Relaxed structures from a DFT study of an interstitial N2 molecule in amorphous In-Zn oxide (In:Zn = 1:5)

They can include metastable forms and reference structures, such as a clean host or a free molecule. Learned potentials proposed many of the starting structures, and made any amorphous part.

A periodic cell (In12N2O78Zn60), relaxed in r2SCAN:
152
Lattice="12.2446 0 0 0 12.2446 0 0 0 12.2446" pbc="T T T"
O 9.342 11.214 0.075
Zn 3.67 6.003 0.155
O 5.685 11.268 0.324
Zn 7.404 10.519 0.376
Zn 7.742 3.171 0.638
In 9.411 6.198 0.662
O 3.774 7.841 0.763
In 5.753 1.075 0.89
Zn 11.907 1.733 0.919
O 5.754 3.239 1.052
O 0.58 7.074 1.115
O 0.696 0.12 1.245
O 9.869 8.134 1.274
Zn 3.748 10.999 1.299
O 1.057 3.113 1.372
Zn 11.686 8.649 1.516
O 3.786 0.756 1.572
Zn 0.344 5.061 1.6
O 1.849 9.982 1.648
In 5.648 6.873 1.673
Zn 2.136 8.048 1.782
Zn 2.119 1.583 1.933
O 10.406 1.226 2.037
O 10.612 5.1 2.044
O 7.716 6.43 1.951
O 4.054 5.406 2.137
In 9.688 11.441 2.16
O 7.925 10.197 2.262
Zn 8.345 8.308 2.425
O 8.295 3.182 2.496
Zn 10.23 3.208 2.454
Zn 4.996 3.747 2.792
O 11.225 10.06 2.834
O 6.266 0.673 2.983
O 4.486 10.643 3.118
Zn 8.025 4.991 3.242
Zn 6.446 10.935 3.203
In 0.857 11.146 3.164
O 5.652 7.818 3.513
O 0.834 5.173 3.587
Zn 2.711 5.713 3.587
O 2.563 7.685 3.625
O 2.217 0.478 3.663
Zn 7.78 1.672 3.666
In 4.293 0.491 3.909
Zn 11.075 5.806 3.882
Zn 4.047 8.936 3.912
O 8.998 0.103 3.994
O 6.256 4.699 4.034
Zn 10.678 1.101 4.092
O 4.194 2.604 4.148
O 11.114 2.963 4.198
O 8.809 8.063 4.285
Zn 10.482 9.017 4.399
O 9.311 5.151 4.739
O 12.017 12.224 4.7
Zn 5.386 6.274 4.779
O 11.588 7.43 4.862
Zn 1.194 8.085 4.896
Zn 7.008 8.546 4.881
Zn 0.491 3.837 4.955
O 1.283 10.023 5.027
O 6.905 10.433 5.03
Zn 1.443 0.906 5.329
O 7.999 2.49 5.44
O 3.685 5.464 5.386
Zn 8.636 11.231 5.542
Zn 9.831 3.431 5.616
Zn 6.932 4.066 5.679
Zn 8.73 6.692 5.739
O 4.092 8.785 5.887
O 1.656 2.702 5.962
In 3.653 3.365 6.022
O 6.783 6.961 5.986
O 10.162 10.118 5.966
O 4.225 11.743 6.006
Zn 2.796 10.325 6.205
Zn 12.026 10.833 6.183
Zn 5.502 10.24 6.333
O 11.624 4.711 6.429
Zn 3.414 7.012 6.624
Zn 7.148 1.379 6.8
O 1.484 7.442 6.804
O 5.323 2.014 6.9
In 11.705 6.686 6.924
O 10.387 2.211 7.085
O 1.024 12.194 7.05
O 8.149 12.037 7.249
Zn 12.118 1.415 7.261
O 9.672 7.244 7.34
O 6.886 4.629 7.473
Zn 10.006 9.153 7.671
Zn 4.667 0.343 7.793
O 6.319 9.359 7.823
Zn 6.487 6.672 7.87
O 11.892 9.893 8.004
O 3.597 3.729 8.146
Zn 11.316 3.783 8.102
Zn 9.29 1.069 8.236
O 2.799 9.901 8.185
O 4.503 6.831 8.279
Zn 5.609 3.286 8.351
Zn 4.545 8.863 8.497
Zn 8.281 3.977 8.618
In 1.185 8.595 8.622
Zn 7.517 10.661 8.607
Zn 1.855 11.584 8.728
O 7.647 2.164 8.752
O 0.381 2.513 8.757
N 1.91 5.555 8.91
O 3.204 0.69 8.957
Zn 2.338 2.468 8.959
N 0.92 5.092 8.997
O 11.825 7.223 9.003
O 9.949 4.599 9.219
Zn 9.56 6.637 9.257
O 6.032 11.896 9.266
Zn 4.095 5.28 9.405
O 9.288 9.9 9.361
Zn 11.06 10.995 9.392
O 7.526 6.687 9.527
O 10.296 0.473 9.704
O 5.711 4.188 10.047
Zn 6.645 1.302 10.204
O 0.537 11.665 10.19
Zn 12.164 1.374 10.303
O 4.965 9.066 10.385
O 1.85 8.009 10.522
Zn 6.458 7.896 10.74
Zn 5.14 10.971 10.709
O 1.799 2.005 10.933
Zn 7.062 5.29 10.876
Zn 3.218 0.698 10.994
Zn 10.523 4.054 11.054
O 10.127 7.049 11.086
O 4.933 1.572 11.179
O 3.194 4.657 11.209
In 0.057 7.092 11.19
Zn 3.35 8.823 11.371
In 9.665 9.169 11.434
Zn 9.461 0.784 11.486
O 10.878 2.228 11.6
Zn 4.737 3.464 11.61
O 12.203 4.967 11.649
O 3.12 10.97 11.566
Zn 1.493 3.711 11.727
O 8.635 4.546 11.822
O 11.789 9.315 11.804
O 7.658 1.434 11.931
O 5.739 6.341 11.902
O 7.672 8.801 11.865
In 1 10.847 12.062

A periodic cell (In12N2O78Zn60), relaxed in HSE06:
152
Lattice="12.2446 0 0 0 12.2446 0 0 0 12.2446" pbc="T T T"
O 9.354 11.217 0.086
Zn 3.68 5.987 0.176
O 5.696 11.277 0.32
Zn 7.417 10.527 0.382
Zn 7.737 3.168 0.641
In 9.412 6.204 0.664
O 3.771 7.831 0.767
In 5.749 1.072 0.883
Zn 11.909 1.723 0.909
O 5.749 3.224 1.056
O 0.57 7.085 1.105
O 0.698 0.111 1.24
O 9.864 8.133 1.258
Zn 3.75 11.01 1.301
O 1.05 3.109 1.374
Zn 11.676 8.667 1.494
O 3.793 0.765 1.57
Zn 0.325 5.068 1.6
O 1.818 9.973 1.642
In 5.647 6.861 1.684
Zn 2.131 8.044 1.778
Zn 2.11 1.565 1.925
O 7.715 6.438 1.945
O 10.409 1.223 2.031
O 10.599 5.107 2.047
O 4.062 5.405 2.151
In 9.69 11.442 2.159
O 7.931 10.203 2.261
Zn 8.358 8.314 2.423
O 8.294 3.182 2.497
Zn 10.223 3.21 2.462
Zn 4.996 3.737 2.803
O 11.214 10.064 2.83
O 6.258 0.676 2.98
O 4.488 10.641 3.114
Zn 8.027 4.995 3.238
Zn 6.45 10.939 3.204
In 0.852 11.132 3.157
O 5.652 7.808 3.507
O 2.232 0.447 3.642
O 0.832 5.166 3.586
Zn 2.708 5.717 3.6
O 2.553 7.684 3.623
Zn 7.785 1.664 3.662
In 4.295 0.488 3.895
Zn 11.072 5.802 3.896
Zn 4.049 8.926 3.905
O 9.006 0.1 3.984
O 6.261 4.694 4.034
Zn 10.694 1.092 4.074
O 4.183 2.593 4.166
O 11.105 2.959 4.199
O 8.815 8.064 4.28
Zn 10.487 9.017 4.41
O 9.303 5.149 4.748
O 12.032 12.217 4.674
Zn 5.395 6.264 4.779
O 11.59 7.428 4.874
Zn 1.196 8.09 4.908
Zn 7.012 8.531 4.873
Zn 0.479 3.833 4.954
O 1.284 10.025 5.025
O 6.911 10.418 5.023
Zn 1.477 0.855 5.311
O 7.996 2.477 5.441
O 3.689 5.45 5.392
Zn 8.639 11.23 5.538
Zn 9.824 3.419 5.609
Zn 6.945 4.056 5.672
Zn 8.742 6.703 5.744
O 4.092 8.777 5.878
O 1.637 2.669 5.95
In 3.632 3.352 6.027
O 6.791 6.953 5.987
O 10.171 10.124 5.97
O 4.219 11.745 6
Zn 2.801 10.311 6.208
Zn 12.029 10.848 6.183
Zn 5.499 10.242 6.312
O 11.637 4.725 6.435
Zn 3.412 7.005 6.627
Zn 7.144 1.389 6.818
O 1.484 7.44 6.817
O 5.311 2.012 6.907
In 11.713 6.689 6.929
O 1.011 12.213 7.042
O 10.409 2.223 7.08
Zn 12.205 1.524 7.219
O 8.156 12.043 7.243
O 9.691 7.248 7.344
O 6.886 4.621 7.465
Zn 10.032 9.157 7.678
Zn 4.648 0.345 7.796
O 6.303 9.379 7.817
Zn 6.481 6.656 7.868
O 11.909 9.903 8.013
O 3.589 3.734 8.135
Zn 11.288 3.798 8.105
Zn 9.315 1.071 8.217
O 2.787 9.895 8.185
Zn 5.6 3.299 8.338
O 4.501 6.828 8.28
Zn 4.546 8.863 8.497
Zn 8.264 3.962 8.628
In 1.181 8.595 8.624
Zn 7.515 10.67 8.594
Zn 1.835 11.585 8.713
O 7.651 2.151 8.751
O 0.385 2.558 8.774
O 3.187 0.687 8.959
Zn 2.344 2.474 8.987
N 0.917 5.115 8.971
N 1.913 5.552 8.972
O 11.834 7.225 9
O 9.927 4.597 9.229
Zn 9.55 6.633 9.261
O 6.027 11.893 9.27
Zn 4.109 5.274 9.41
O 9.3 9.899 9.363
Zn 11.066 10.997 9.407
O 7.517 6.683 9.53
O 10.293 0.475 9.702
O 5.723 4.182 10.047
Zn 6.649 1.287 10.208
O 0.542 11.673 10.2
Zn 12.156 1.38 10.284
O 4.953 9.059 10.386
O 1.826 8.028 10.526
Zn 6.454 7.901 10.748
Zn 5.143 10.958 10.715
O 1.796 2.008 10.94
Zn 7.055 5.303 10.892
Zn 3.208 0.695 10.994
Zn 10.522 4.06 11.064
O 10.131 7.054 11.09
O 4.93 1.56 11.178
O 3.203 4.649 11.223
In 0.05 7.098 11.189
Zn 3.343 8.815 11.375
In 9.662 9.172 11.427
Zn 9.464 0.784 11.486
O 10.881 2.23 11.597
Zn 4.742 3.449 11.604
O 12.204 4.98 11.646
O 3.112 10.967 11.582
Zn 1.492 3.712 11.737
O 8.631 4.559 11.839
O 7.678 8.827 11.837
O 11.776 9.336 11.791
O 7.656 1.433 11.934
O 5.739 6.349 11.921
In 0.996 10.849 12.059

A periodic cell (In12O78Zn60), relaxed in r2SCAN:
150
Lattice="12.2446 0 0 0 12.2446 0 0 0 12.2446" pbc="T T T"
Zn 3.667 6.011 0.142
O 9.347 11.194 0.058
O 5.705 11.258 0.312
Zn 7.415 10.479 0.366
Zn 7.729 3.162 0.631
In 9.432 6.184 0.612
O 3.813 7.845 0.78
In 5.755 1.068 0.869
Zn 11.901 1.705 0.892
O 5.731 3.234 1.03
O 0.61 7.03 1.076
O 0.7 0.097 1.223
O 9.887 8.106 1.234
Zn 3.758 10.99 1.29
O 1.045 3.088 1.36
Zn 11.709 8.612 1.46
O 3.795 0.746 1.576
Zn 0.336 5.03 1.596
O 1.865 9.964 1.621
In 5.666 6.844 1.671
Zn 2.145 8.029 1.756
Zn 2.112 1.558 1.909
O 7.74 6.414 1.931
O 10.409 1.204 2.023
O 10.602 5.09 2.041
O 4.05 5.39 2.113
In 9.7 11.417 2.144
O 7.941 10.164 2.252
Zn 10.226 3.187 2.429
Zn 8.386 8.277 2.423
O 8.29 3.165 2.486
Zn 4.984 3.731 2.785
O 11.234 10.012 2.802
O 6.269 0.667 2.97
O 4.506 10.63 3.105
In 0.855 11.113 3.135
Zn 8.049 4.983 3.234
Zn 6.468 10.928 3.191
O 5.675 7.792 3.511
O 2.216 0.45 3.646
O 0.842 5.148 3.575
Zn 2.715 5.706 3.565
O 2.575 7.678 3.602
Zn 7.788 1.654 3.667
In 4.292 0.483 3.887
Zn 11.07 5.792 3.885
Zn 4.071 8.917 3.886
O 9.003 0.082 3.977
O 6.267 4.681 4.007
Zn 10.69 1.079 4.077
O 4.166 2.599 4.152
O 11.095 2.943 4.179
O 8.834 8.038 4.293
Zn 10.505 9.005 4.397
O 12.002 12.161 4.66
O 9.309 5.136 4.754
Zn 5.416 6.253 4.773
Zn 0.483 3.796 4.911
O 11.605 7.412 4.857
Zn 1.2 8.092 4.86
Zn 7.029 8.527 4.875
O 1.296 10.026 5.032
O 6.927 10.415 5.016
Zn 1.436 0.788 5.322
O 3.702 5.441 5.355
O 7.984 2.461 5.451
Zn 8.65 11.229 5.538
Zn 9.827 3.41 5.617
Zn 6.91 4.034 5.66
Zn 8.77 6.686 5.775
O 4.132 8.77 5.864
O 1.591 2.619 5.965
In 3.589 3.356 6.019
O 6.809 6.947 5.996
O 10.175 10.104 5.973
O 4.228 11.74 5.999
Zn 2.825 10.277 6.19
Zn 12.025 10.818 6.209
Zn 5.522 10.244 6.316
O 11.662 4.689 6.394
Zn 3.438 6.989 6.58
O 1.544 7.452 6.743
Zn 7.116 1.395 6.847
O 5.271 2.058 6.928
In 11.809 6.645 6.92
O 10.434 2.257 7.095
O 0.919 12.223 7.083
Zn 0.037 1.659 7.239
O 8.153 12.046 7.233
O 9.766 7.202 7.377
O 6.838 4.614 7.454
Zn 10.014 9.126 7.66
Zn 4.638 0.348 7.785
O 6.327 9.363 7.813
Zn 6.433 6.635 7.863
O 11.927 9.756 8.034
O 3.477 3.85 8.124
Zn 11.303 3.896 8.115
Zn 9.35 1.068 8.181
O 2.813 9.904 8.175
Zn 5.504 3.352 8.344
O 4.436 6.838 8.291
Zn 4.56 8.878 8.493
Zn 8.238 3.945 8.586
In 1.28 8.495 8.627
Zn 7.527 10.672 8.586
O 7.67 2.131 8.738
Zn 1.854 11.586 8.69
O 0.374 2.703 8.841
O 3.159 0.75 8.914
Zn 2.325 2.564 9.026
O 12.152 6.886 8.984
O 9.886 4.59 9.218
O 6.013 11.905 9.236
Zn 9.487 6.592 9.252
O 9.298 9.893 9.332
Zn 11.105 10.969 9.349
Zn 3.94 5.331 9.415
O 7.483 6.658 9.51
O 10.316 0.442 9.669
O 5.635 4.205 10.032
Zn 6.631 1.316 10.178
O 0.555 11.674 10.166
Zn 12.148 1.375 10.258
O 4.991 9.071 10.378
O 1.923 7.982 10.552
Zn 6.461 7.88 10.739
Zn 5.163 10.975 10.697
Zn 3.213 0.679 10.948
O 1.794 1.984 10.944
Zn 7.021 5.256 10.862
Zn 10.49 4.007 11.028
O 10.175 7.051 11.012
In 0.125 6.989 11.133
O 4.918 1.572 11.161
O 3.13 4.691 11.171
Zn 9.449 0.75 11.444
Zn 3.394 8.837 11.395
In 9.697 9.16 11.398
O 10.857 2.193 11.581
Zn 4.691 3.465 11.595
O 3.137 10.972 11.552
Zn 1.446 3.697 11.695
O 12.154 4.913 11.65
O 8.612 4.541 11.802
O 7.705 8.776 11.834
O 11.819 9.294 11.765
O 7.652 1.432 11.906
O 5.729 6.327 11.896
In 1.01 10.834 12.03
